Relaxed surfaces of Ti2Pt (Fd-3m)

Miller indices refer to the conventional cell with roughly a = 11.6 Å. A slab's termination, or an adsorbate's site, needn't be the most stable one. Unless it was free, the lattice is the bulk crystal's, which may come from another functional.

A (111) slab (16 Pt and 32 Ti atoms), relaxed in r2SCAN with the first 20 atoms held:
48
Lattice="8.2978 0 0 -4.1489 7.1861 0 0 0 27.1373" pbc="T T F"
Ti -0.536 2.086 11.147
Ti 4.685 2.086 11.147
Ti 2.074 6.608 11.147
Pt 2.074 1.745 12.625
Pt 0.474 4.517 12.625
Pt 3.675 4.517 12.625
Ti -2.074 4.212 12.841
Ti -3.613 6.877 12.841
Ti -0.536 6.877 12.841
Pt 6.223 1.198 13.012
Ti 0 2.395 14.125
Ti 4.149 2.395 14.125
Ti 2.074 5.988 14.125
Pt 2.074 3.593 15.238
Ti 2.074 0.579 15.41
Ti -0.536 5.1 15.41
Ti 4.685 5.1 15.41
Pt 4.623 0.274 15.625
Pt 7.824 0.274 15.625
Pt 6.223 3.045 15.625
Ti 2.074 1.181 7.453
Ti -0.015 4.799 7.453
Ti 4.164 4.799 7.453
Pt -2.074 5.988 8.197
Pt 0.479 2.672 8.748
Pt 3.67 2.672 8.748
Pt 2.074 5.435 8.748
Ti 4.595 0.258 8.857
Ti 7.851 0.258 8.857
Ti 6.223 3.078 8.857
Ti 2.074 0.579 10.295
Ti -0.536 5.1 10.295
Ti 4.685 5.1 10.295
Ti 2.074 3.593 10.688
Ti 0.544 2.709 17.068
Ti 3.605 2.709 17.068
Ti 2.074 5.361 17.068
Ti 6.223 1.198 17.444
Ti -2.074 4.143 17.99
Ti -3.673 6.911 17.99
Ti -0.476 6.911 17.99
Ti 2.074 1.733 19.276
Pt -0.58 2.06 19.271
Pt 4.729 2.06 19.271
Ti 0.464 4.523 19.276
Ti 3.685 4.523 19.276
Pt 2.074 6.658 19.271
Pt -2.074 5.988 19.68

A (111) slab (32 Pt and 64 Ti atoms), relaxed in r2SCAN with the first 34 atoms held:
96
Lattice="8.2978 0 0 0 14.3723 0 0 0 28.2503" pbc="T T F"
Pt 6.223 1.745 12.625
Pt 4.623 4.517 12.625
Pt 7.824 4.517 12.625
Pt 2.074 8.931 12.625
Pt 0.474 11.703 12.625
Pt 3.675 11.703 12.625
Ti 2.074 4.212 12.841
Ti 0.536 6.877 12.841
Ti 3.613 6.877 12.841
Ti 6.223 11.398 12.841
Ti 4.685 14.063 12.841
Ti 7.762 14.063 12.841
Pt 2.074 1.198 13.012
Pt 6.223 8.384 13.012
Ti 0 2.395 14.125
Ti 4.149 2.395 14.125
Ti 6.223 5.988 14.125
Ti 0 9.582 14.125
Ti 4.149 9.582 14.125
Ti 2.074 13.175 14.125
Pt 6.223 3.593 15.238
Pt 2.074 10.779 15.238
Ti 6.223 0.579 15.41
Ti 0.536 5.1 15.41
Ti 3.613 5.1 15.41
Ti 2.074 7.765 15.41
Ti 4.685 12.286 15.41
Ti 7.762 12.286 15.41
Pt 0.474 0.274 15.625
Pt 3.675 0.274 15.625
Pt 2.074 3.045 15.625
Pt 4.623 7.46 15.625
Pt 7.824 7.46 15.625
Pt 6.223 10.232 15.625
Ti 0.014 4.769 7.483
Ti 4.135 4.769 7.483
Ti 2.074 8.38 7.482
Pt 2.074 5.991 8.196
Pt 6.223 13.182 8.571
Pt 6.223 5.433 8.771
Ti 0.499 0.29 8.889
Ti 3.65 0.29 8.889
Pt 4.62 2.64 8.894
Pt 7.826 2.64 8.894
Ti 2.074 3.088 8.883
Ti 4.571 7.425 8.884
Ti 7.876 7.425 8.884
Pt 0.501 9.876 8.914
Pt 3.648 9.876 8.914
Ti 6.223 10.281 8.942
Pt 2.074 12.521 8.954
Ti 6.223 0.656 10.262
Ti 0.546 5.139 10.303
Ti 3.603 5.139 10.303
Ti 2.074 7.733 10.299
Ti 4.61 12.244 10.262
Ti 7.837 12.244 10.262
Ti 6.223 3.624 10.69
Ti 2.074 10.74 10.749
Ti 0.509 2.086 11.21
Ti 3.64 2.086 11.21
Ti 6.223 6.592 11.206
Ti 4.688 9.292 11.199
Ti 7.758 9.292 11.199
Ti 2.074 13.806 11.185
Ti 0.5 9.876 17.034
Ti 3.649 9.876 17.034
Ti 2.074 12.564 17.027
Ti 4.686 2.7 17.072
Ti 7.761 2.7 17.072
Ti 6.223 5.381 17.073
Ti 2.074 1.222 17.421
Ti 6.223 8.361 17.551
Ti 2.074 4.214 18.019
Ti 0.501 6.86 17.955
Ti 3.648 6.86 17.955
Ti 6.223 11.351 17.961
Ti 4.606 14.127 17.999
Ti 7.841 14.127 17.999
Ti 6.223 1.623 19.265
Pt 0.607 2.137 19.261
Pt 3.541 2.137 19.261
Ti 0.537 11.704 19.313
Ti 3.612 11.704 19.313
Pt 2.074 13.864 19.253
Ti 4.554 4.556 19.365
Ti 7.892 4.556 19.365
Ti 2.074 9.062 19.39
Pt 6.223 6.533 19.509
Pt 4.638 9.297 19.483
Pt 7.809 9.297 19.483
Pt 6.223 13.136 19.688
Pt 2.074 6.202 19.907
Ti 4.16 7.213 20.804
Ti 8.287 7.213 20.804
Ti 6.223 10.773 20.755

A (100) slab (16 Pt and 32 Ti atoms), relaxed in r2SCAN with the first 19 atoms held:
48
Lattice="8.2978 0 0 0 8.2978 0 0 0 25.6767" pbc="T T F"
Ti 2.074 4.149 11.042
Pt 4.623 4.149 11.415
Pt 7.824 4.149 11.415
Ti 6.223 2.074 11.751
Ti 6.223 6.223 11.751
Pt 4.623 0 12.086
Pt 7.824 0 12.086
Ti 2.074 0 12.459
Ti 0.536 2.611 13.217
Ti 3.613 2.611 13.217
Ti 0.536 5.687 13.217
Ti 3.613 5.687 13.217
Ti 6.223 4.149 13.976
Pt 6.223 1.6 14.349
Pt 6.223 6.698 14.349
Ti 0 0 14.684
Ti 4.149 0 14.684
Pt 2.074 1.6 15.02
Pt 2.074 6.698 15.02
Ti 4.556 1.321 7.692
Ti 7.891 1.321 7.692
Ti 4.556 6.977 7.692
Ti 7.891 6.977 7.692
Ti 2.074 0 8.323
Pt 2.074 2.561 8.447
Pt 2.074 5.737 8.447
Ti 0.085 4.149 8.793
Ti 4.064 4.149 8.793
Pt 6.223 2.646 9.139
Pt 6.223 5.652 9.139
Ti 6.223 0 9.629
Ti 0.525 1.562 10.327
Ti 3.624 1.562 10.327
Ti 0.525 6.736 10.327
Ti 3.624 6.736 10.327
Ti 2.074 4.149 15.434
Ti 4.708 2.544 16.175
Ti 7.738 2.544 16.175
Ti 4.708 5.753 16.175
Ti 7.738 5.753 16.175
Ti 6.223 0 16.959
Pt 0.461 0 17.113
Pt 3.688 0 17.113
Ti 2.074 1.963 17.674
Ti 2.074 6.334 17.674
Pt 0.608 4.149 17.763
Pt 3.541 4.149 17.763
Ti 6.223 4.149 17.964

A (110) slab (24 Pt and 48 Ti atoms), relaxed in r2SCAN with the first 24 atoms held:
72
Lattice="8.2978 0 0 0 11.7349 0 0 0 25.6084" pbc="T T F"
Ti 6.223 0.709 11.499
Pt 4.623 3.269 11.499
Pt 7.824 3.269 11.499
Ti 2.074 3.642 11.499
Ti 0 5.867 11.499
Ti 4.149 5.867 11.499
Ti 6.223 8.093 11.499
Pt 0.474 8.466 11.499
Pt 3.675 8.466 11.499
Ti 2.074 11.026 11.499
Ti 0.536 1.467 13.037
Ti 3.613 1.467 13.037
Ti 4.685 10.268 13.037
Ti 7.762 10.268 13.037
Pt 6.223 5.532 13.099
Pt 2.074 6.203 13.099
Ti 6.223 2.934 13.573
Ti 2.074 8.801 13.573
Pt 6.223 0.335 14.048
Pt 2.074 11.4 14.048
Ti 0.536 4.401 14.11
Ti 3.613 4.401 14.11
Ti 4.685 7.334 14.11
Ti 7.762 7.334 14.11
Ti 0 0 7.365
Ti 4.149 0 7.365
Ti 2.074 2.421 7.545
Pt 4.621 2.587 7.495
Pt 7.825 2.587 7.495
Ti 6.223 4.803 7.453
Ti 2.074 6.932 7.453
Pt 0.472 9.148 7.495
Pt 3.676 9.148 7.495
Ti 6.223 9.314 7.545
Pt 6.223 0.295 8.817
Pt 2.074 11.44 8.817
Ti 0.53 4.448 8.944
Ti 3.619 4.448 8.944
Ti 4.679 7.287 8.944
Ti 7.768 7.287 8.944
Ti 6.223 2.837 9.463
Ti 2.074 8.898 9.463
Ti 0.53 1.439 9.946
Ti 3.619 1.439 9.946
Pt 6.223 5.498 9.901
Pt 2.074 6.236 9.901
Ti 4.679 10.296 9.946
Ti 7.768 10.296 9.946
Ti 0 0 15.64
Ti 4.149 0 15.64
Pt 4.705 2.593 15.629
Pt 7.742 2.593 15.629
Ti 6.223 5.143 15.635
Ti 2.074 6.592 15.635
Pt 0.556 9.142 15.629
Pt 3.593 9.142 15.629
Ti 2.074 2.22 15.683
Ti 6.223 9.515 15.683
Ti 0.481 4.389 17.182
Ti 3.668 4.389 17.182
Ti 4.63 7.346 17.182
Ti 7.817 7.346 17.182
Pt 6.223 0.349 17.436
Pt 2.074 11.386 17.436
Ti 6.223 2.952 17.835
Ti 2.074 8.783 17.835
Ti 0.437 1.518 18.01
Ti 3.712 1.518 18.01
Ti 4.586 10.217 18.01
Ti 7.861 10.217 18.01
Pt 6.223 5.501 18.098
Pt 2.074 6.234 18.098

A (311) slab (24 Pt and 48 Ti atoms), relaxed in r2SCAN with the first 26 atoms held:
72
Lattice="8.2978 0 0 -4.1489 13.7604 0 0 0 25.0711" pbc="T T F"
Ti 2.074 10.956 10.645
Ti -2.074 13.135 10.888
Ti 6.223 1.553 11.132
Pt 0.474 1.394 11.469
Pt 3.675 1.394 11.469
Ti 2.074 5.953 11.529
Ti -0.536 4.238 11.559
Ti 4.685 4.238 11.559
Pt -2.074 8.703 11.672
Pt 2.074 8.417 12.278
Ti 0.536 12.994 12.444
Ti 3.613 12.994 12.444
Ti 2.074 3.127 12.657
Ti 0 10.008 12.657
Ti 4.149 10.008 12.657
Ti -0.536 7.021 12.871
Ti 4.685 7.021 12.871
Pt -2.074 11.598 13.036
Pt 2.074 11.312 13.643
Ti 2.074 0.302 13.785
Ti -0.536 2.017 13.756
Ti 4.685 2.017 13.756
Pt 0.474 4.861 13.845
Pt 3.675 4.861 13.845
Ti 6.223 4.702 14.183
Ti 2.074 6.88 14.426
Ti 6.223 5.699 7.441
Ti 2.074 7.963 7.946
Pt -0.467 7.602 8.017
Pt 4.616 7.602 8.017
Ti -2.074 12.231 8.115
Ti 0.539 10.399 8.162
Ti 3.61 10.399 8.162
Pt 6.223 1.158 8.374
Ti -2.074 9.366 8.889
Pt 2.074 0.883 8.966
Ti -0.035 2.51 9.089
Ti 4.184 2.51 9.089
Ti 0.467 5.534 9.197
Ti 3.682 5.534 9.197
Pt 6.223 4.072 9.34
Ti 0.517 13.206 9.368
Ti 3.632 13.206 9.368
Pt 2.074 3.681 10.01
Ti 6.223 6.529 10.281
Ti 0.481 8.309 10.311
Ti 3.668 8.309 10.311
Pt -0.532 11.041 10.342
Pt 4.681 11.041 10.342
Ti -2.074 9.094 14.641
Pt 0.523 8.982 14.971
Pt 3.626 8.982 14.971
Ti -0.481 11.72 15.008
Ti 4.63 11.72 15.008
Ti 2.074 13.488 15.14
Pt 2.074 2.576 15.302
Pt 6.223 2.202 15.845
Ti -0.51 6.796 15.948
Ti 4.659 6.796 15.948
Ti 0.461 0.738 16.12
Ti 3.687 0.738 16.12
Ti -0.018 3.762 16.221
Ti 4.167 3.762 16.221
Pt 2.074 5.388 16.365
Ti 2.074 10.574 16.387
Pt 6.223 5.087 16.938
Ti -0.571 9.55 17.138
Ti 4.72 9.55 17.138
Ti 2.074 7.8 17.2
Ti -2.074 11.942 17.244
Pt 0.587 12.447 17.197
Pt 3.562 12.447 17.197

A (331) slab (32 Pt and 64 Ti atoms), relaxed in r2SCAN with the first 41 atoms held:
96
Lattice="8.2978 0 0 4.1489 18.0847 0 0 0 25.3342" pbc="T T F"
Pt 4.623 14.903 10.792
Pt 7.824 14.903 10.792
Ti 4.685 7.738 10.901
Ti 7.762 7.738 10.901
Ti 10.372 14.539 10.878
Ti 0.536 1.781 11.203
Ti 3.613 1.781 11.203
Ti 6.223 3.331 11.388
Ti 4.149 12.374 11.388
Ti 8.298 12.374 11.388
Ti 3.613 4.882 11.574
Ti 8.834 4.882 11.574
Ti 6.223 10.208 11.899
Ti 8.834 17.01 11.876
Ti 11.911 17.01 11.876
Pt 3.675 9.845 11.984
Pt 8.772 9.845 11.984
Pt 6.223 0.911 12.446
Pt 2.074 0.258 12.6
Ti 2.074 7.353 12.572
Ti 6.223 15.705 12.734
Ti 6.223 5.973 12.897
Pt 6.223 13.067 12.869
Pt 10.372 12.414 13.023
Pt 4.623 3.481 13.484
Pt 7.824 3.481 13.484
Ti 2.074 3.118 13.57
Ti 3.613 14.4 13.593
Ti 8.834 14.4 13.593
Ti 4.685 8.443 13.895
Ti 7.762 8.443 13.895
Ti 4.149 0.952 14.08
Ti 8.298 0.952 14.08
Ti 10.372 9.994 14.08
Ti 4.685 11.545 14.266
Ti 7.762 11.545 14.266
Ti 3.613 5.588 14.568
Ti 8.834 5.588 14.568
Ti 10.372 16.871 14.591
Pt 4.623 16.507 14.677
Pt 7.824 16.507 14.677
Ti 6.223 2.484 7.46
Pt 10.372 18.02 7.605
Ti 10.372 10.237 7.678
Pt 6.223 17.188 7.784
Pt 3.683 8.279 8.253
Pt 8.763 8.279 8.253
Ti 6.223 8.095 8.377
Ti 0.433 0.949 8.506
Ti 3.716 0.949 8.506
Ti 6.223 14.812 8.591
Ti 4.15 5.745 8.724
Ti 8.297 5.745 8.724
Ti 3.726 13.278 8.669
Ti 8.721 13.278 8.669
Ti 8.83 16.205 8.804
Ti 11.915 16.205 8.804
Pt 4.637 3.253 9.215
Pt 7.809 3.253 9.215
Ti 4.706 10.399 9.271
Ti 7.741 10.399 9.271
Ti 2.074 3.466 9.393
Pt 10.372 11.728 9.742
Pt 6.223 12.426 9.656
Ti 6.223 0.694 9.897
Pt 2.074 6.379 10.063
Ti 2.074 8.992 10.125
Pt 6.223 5.712 10.231
Ti 6.223 17.333 10.282
Pt 2.074 7.623 15.245
Ti 6.223 14.01 15.222
Ti 6.223 4.329 15.334
Pt 6.223 6.957 15.402
Ti 10.372 12.609 15.558
Pt 6.223 1.588 15.747
Pt 2.074 0.893 15.813
Ti 6.223 9.882 16.038
Ti 3.588 2.932 16.196
Ti 8.859 2.932 16.196
Pt 3.64 10.101 16.161
Pt 8.807 10.101 16.161
Ti 3.621 15.181 16.622
Ti 8.826 15.181 16.622
Ti 4.551 0.052 16.805
Ti 7.895 0.052 16.805
Ti 4.148 7.602 16.754
Ti 8.299 7.602 16.754
Ti 6.223 16.561 16.871
Ti 4.538 12.33 17.027
Ti 7.909 12.33 17.027
Ti 2.074 5.236 17.087
Pt 4.618 5.062 17.201
Pt 7.828 5.062 17.201
Pt 6.223 14.177 17.679
Ti 6.223 3.103 17.791
Pt 10.372 13.49 17.818

A (210) slab (32 Pt and 64 Ti atoms), relaxed in r2SCAN with the first 36 atoms held:
96
Lattice="11.7349 0 0 -5.8674 13.12 0 0 0 24.9899" pbc="T T F"
Ti 0 5.248 10.63
Ti -4.401 10.179 10.608
Ti 2.934 11.808 10.63
Ti 4.401 0.317 10.652
Pt 2.598 4.798 10.78
Ti 4.401 9.162 10.947
Pt 5.532 11.958 11.08
Ti 5.159 3.28 11.286
Ti 9.51 3.28 11.286
Pt -0.335 7.722 11.492
Ti -1.467 10.518 11.625
Pt 2.598 1.762 11.792
Ti 0 1.312 11.942
Ti 4.401 6.243 11.92
Ti -2.934 7.872 11.942
Ti 1.467 9.501 11.964
Pt 9.137 0.862 12.092
Ti 7.334 5.226 12.259
Pt 6.203 8.022 12.392
Ti -3.642 12.464 12.598
Ti 0.709 12.464 12.598
Pt 0.335 3.786 12.804
Ti 1.467 6.582 12.937
Pt 3.269 10.946 13.104
Ti 7.334 2.307 13.232
Ti 2.934 3.936 13.254
Ti -1.467 5.565 13.276
Ti 5.867 10.496 13.254
Pt -3.269 10.046 13.404
Ti 4.401 1.29 13.571
Pt 5.532 4.086 13.704
Ti -0.709 8.528 13.91
Ti 3.642 8.528 13.91
Pt 5.532 12.97 14.116
Ti 10.268 2.646 14.249
Pt 8.466 7.01 14.416
Ti 0.904 1.424 7.647
Pt 6.213 6.59 7.663
Ti 8.217 2.155 7.798
Ti 8.753 6.405 7.943
Pt 3.396 0.446 8.098
Ti 0.092 13.041 8.067
Ti 1.601 5.172 8.178
Ti 4.23 8.234 8.179
Ti 6.891 9.1 8.168
Pt 2.694 12.744 8.279
Ti -1.472 3.94 8.56
Pt -0.476 6.545 8.569
Ti 5.021 11.204 8.664
Pt 5.585 2.385 8.841
Ti -2.337 11.142 8.944
Ti 4.417 5.285 9.011
Pt 2.549 9.772 9.145
Ti 3.062 2.727 9.185
Ti 7.284 4.232 9.338
Pt -2.545 8.587 9.333
Ti 0.024 9.116 9.27
Ti 10.339 0.99 9.383
Pt 0.471 2.773 9.691
Ti -4.403 13.061 9.718
Ti 2.227 7.233 9.981
Ti 6.587 7.157 10.048
Pt 0.346 11.573 10.111
Ti 7.312 1.268 10.348
Pt 9.081 5.753 10.446
Ti 8.75 0.012 14.507
Ti 1.4 1.647 14.515
Ti 5.858 6.611 14.525
Ti -1.42 11.429 14.576
Pt 3.21 6.057 14.705
Ti 1.528 10.504 14.993
Pt 6.195 0.22 15.12
Ti 0.719 4.677 15.132
Ti 8.068 4.589 15.184
Pt 6.193 9.077 15.529
Ti -4.437 11.772 15.504
Pt 3.299 3.207 15.814
Ti 4.375 10.818 15.795
Ti 5.876 2.683 15.93
Ti 1.441 7.61 15.892
Pt 8.403 2.091 16.035
Ti -3.003 9.087 16.013
Ti 3.478 0.674 16.16
Ti -1.477 6.588 16.177
Pt -0.406 9.321 16.286
Ti 10.821 0.78 16.469
Pt 5.354 5.256 16.58
Ti 4.328 7.774 16.646
Pt 2.719 12.369 16.829
Ti 0.969 2.747 16.977
Ti 10.032 3.69 17.024
Ti 7.423 6.582 17.011
Pt -2.357 11.424 17.01
Ti 0.176 11.783 17.106
Ti 2.864 5.357 17.227
Pt 0.322 5.294 17.506

A (211) slab (40 Pt and 80 Ti atoms), relaxed in r2SCAN with the first 46 atoms held:
120
Lattice="8.2978 0 0 0 20.3254 0 0 0 27.7721" pbc="T T F"
Pt 0.474 4.888 11.765
Pt 3.675 4.888 11.765
Ti 0.536 13.141 11.8
Ti 3.613 13.141 11.8
Ti 0.536 18.223 11.8
Ti 3.613 18.223 11.8
Ti 6.223 4.672 12.069
Pt 6.223 11.663 12.141
Ti 6.223 19.916 12.069
Pt 2.074 2.275 12.688
Ti 2.074 6.775 12.688
Pt 2.074 11.276 12.688
Ti 6.223 16.938 12.688
Pt 6.223 1.887 13.236
Ti 6.223 8.878 13.307
Ti 6.223 13.959 13.307
Ti 0.536 0.409 13.577
Ti 3.613 0.409 13.577
Pt 0.474 8.663 13.612
Pt 3.675 8.663 13.612
Ti 0.536 15.653 13.577
Ti 3.613 15.653 13.577
Ti 0 3.388 13.886
Ti 4.149 3.388 13.886
Ti 4.685 6.366 14.196
Ti 7.762 6.366 14.196
Ti 4.685 11.447 14.196
Ti 7.762 11.447 14.196
Pt 4.623 18.438 14.16
Pt 7.824 18.438 14.16
Pt 2.074 4.888 14.536
Ti 2.074 13.141 14.465
Ti 2.074 18.223 14.465
Ti 6.223 0 15.084
Pt 6.223 4.501 15.084
Ti 2.074 10.163 15.084
Pt 6.223 15.825 15.084
Pt 2.074 15.438 15.631
Ti 2.074 2.103 15.703
Ti 2.074 7.184 15.703
Pt 4.623 1.887 16.008
Pt 7.824 1.887 16.008
Ti 4.685 8.878 15.972
Ti 7.762 8.878 15.972
Ti 4.685 13.959 15.972
Ti 7.762 13.959 15.972
Pt 6.223 4.7 7.549
Ti 6.223 9.976 7.88
Ti 2.074 0.024 7.965
Pt 2.074 15.631 8.292
Ti 6.223 7.147 8.633
Ti 6.223 2.208 8.735
Pt 0.498 1.827 8.891
Pt 3.65 1.827 8.891
Ti 0.283 8.79 8.947
Ti 3.865 8.79 8.947
Ti 0.675 13.652 9.03
Ti 3.474 13.652 9.03
Ti 0.016 16.952 9.162
Ti 4.132 16.952 9.162
Ti 4.632 4.673 9.425
Ti 7.815 4.673 9.425
Pt 4.7 11.443 9.362
Pt 7.746 11.443 9.362
Pt 2.074 18.444 9.563
Ti 4.667 19.951 9.635
Ti 7.78 19.951 9.635
Ti 2.074 6.205 9.711
Ti 2.074 11.347 9.775
Ti 2.074 3.455 10.096
Pt 6.223 17.998 10.22
Ti 6.223 13.461 10.318
Pt 6.223 9.12 10.392
Pt 2.074 8.57 10.694
Ti 2.074 0.414 10.912
Ti 2.074 15.715 10.905
Pt 4.692 15.435 11.139
Pt 7.754 15.435 11.139
Ti 4.658 2.156 11.227
Ti 7.789 2.156 11.227
Ti 4.678 7.173 11.197
Ti 7.769 7.173 11.197
Ti 0.025 10.116 11.541
Ti 4.124 10.116 11.541
Ti 0.039 16.981 16.227
Ti 4.11 16.981 16.227
Ti 0.497 4.644 16.523
Ti 3.652 4.644 16.523
Pt 0.519 11.626 16.623
Pt 3.63 11.626 16.623
Ti 0.48 19.953 16.603
Ti 3.669 19.953 16.603
Ti 6.223 6.408 16.946
Ti 6.223 11.428 16.862
Pt 6.223 18.456 17.172
Ti 2.074 13.553 17.435
Ti 6.223 3.319 17.582
Pt 2.074 9.136 17.564
Pt 2.074 18.127 17.714
Ti 6.223 15.676 17.895
Ti 6.223 0.507 18.052
Ti 0.447 7.224 18.091
Ti 3.702 7.224 18.091
Pt 6.223 8.82 18.078
Ti 0.379 2.166 18.344
Ti 3.77 2.166 18.344
Pt 0.631 15.592 18.274
Pt 3.518 15.592 18.274
Ti 0.026 10.192 18.657
Ti 4.123 10.192 18.657
Ti 4.823 13.45 18.747
Ti 7.624 13.45 18.747
Ti 2.074 4.509 18.803
Pt 4.758 5.016 18.776
Pt 7.689 5.016 18.776
Ti 4.352 18.055 18.803
Ti 8.095 18.055 18.803
Ti 2.074 0.049 18.911
Pt 6.223 11.485 19.487
Pt 2.074 2.306 20.185

A (100) slab (32 Pt and 64 Ti atoms), relaxed in r2SCAN:
96
Lattice="11.7349 0 0 0 11.7349 0 0 0 26.4349" pbc="T T F"
Ti 0.667 1.15 7.772
Ti 8.135 1.784 7.772
Ti 9.951 3.6 7.772
Ti 10.585 11.068 7.772
Ti 7.203 4.532 8.26
Ti 1.598 10.137 8.26
Pt 3.24 0.404 8.527
Pt 5.562 2.53 8.527
Pt 9.205 6.173 8.527
Pt 11.331 8.495 8.527
Ti 3.022 2.987 8.747
Ti 0.054 5.955 8.747
Ti 8.747 8.713 8.747
Ti 5.779 11.681 8.747
Pt 0.421 3.355 9.074
Pt 8.38 11.314 9.074
Pt 2.568 5.501 9.359
Pt 6.233 9.167 9.359
Ti 4.401 7.334 9.547
Ti 10.268 1.467 9.666
Ti 1.444 0.679 10.316
Ti 7.357 2.255 10.316
Ti 5.143 4.436 10.305
Ti 9.48 4.378 10.316
Ti 7.298 6.592 10.305
Ti 1.503 8.077 10.305
Ti 3.658 10.232 10.305
Ti 11.056 10.291 10.316
Ti 4.401 1.467 11.039
Ti 10.268 7.334 11.039
Pt 2.63 3.239 11.337
Pt 0.305 5.563 11.337
Pt 8.496 9.105 11.337
Pt 6.172 11.43 11.337
Ti 0.065 2.998 11.704
Ti 8.737 11.67 11.704
Ti 2.951 5.885 11.76
Ti 5.85 8.784 11.76
Pt 11.346 0.389 12.1
Pt 9.19 2.544 12.1
Pt 5.549 6.186 12.157
Pt 3.252 8.483 12.157
Ti 7.352 4.383 12.523
Ti 1.449 10.286 12.523
Ti 2.217 1.458 13.21
Ti 6.584 1.475 13.21
Ti 4.392 3.65 13.225
Ti 10.259 5.151 13.21
Ti 0.716 7.326 13.225
Ti 8.085 7.343 13.225
Ti 10.277 9.518 13.21
Ti 4.409 11.019 13.225
Ti 1.485 4.418 13.912
Ti 7.316 10.25 13.912
Pt 9.119 0.318 14.278
Pt 11.417 2.615 14.278
Pt 3.323 6.257 14.335
Pt 5.478 8.412 14.335
Ti 11.717 0.018 14.675
Ti 8.819 2.916 14.675
Ti 5.932 5.803 14.731
Ti 2.869 8.866 14.731
Pt 6.173 3.238 15.098
Pt 8.497 5.562 15.098
Pt 0.304 9.107 15.098
Pt 2.628 11.431 15.098
Ti 4.401 1.467 15.395
Ti 10.268 7.334 15.395
Ti 7.37 0.724 16.13
Ti 1.431 2.209 16.13
Ti 3.613 4.424 16.119
Ti 11.011 4.365 16.13
Ti 1.49 6.546 16.119
Ti 7.311 8.122 16.119
Ti 5.188 10.245 16.119
Ti 9.525 10.304 16.13
Ti 4.401 7.334 16.769
Ti 10.268 1.467 16.888
Pt 8.435 3.3 17.076
Pt 0.366 11.369 17.076
Pt 6.288 5.446 17.361
Pt 2.513 9.222 17.361
Ti 2.88 0.088 17.688
Ti 5.921 2.846 17.688
Ti 8.889 5.814 17.688
Ti 11.647 8.855 17.688
Pt 5.463 0.306 17.908
Pt 3.338 2.628 17.908
Pt 11.429 6.271 17.908
Pt 9.107 8.397 17.908
Ti 1.336 4.269 18.175
Ti 7.466 10.399 18.175
Ti 4.083 5.201 18.663
Ti 2.267 7.017 18.663
Ti 6.534 7.652 18.663
Ti 4.718 9.468 18.663
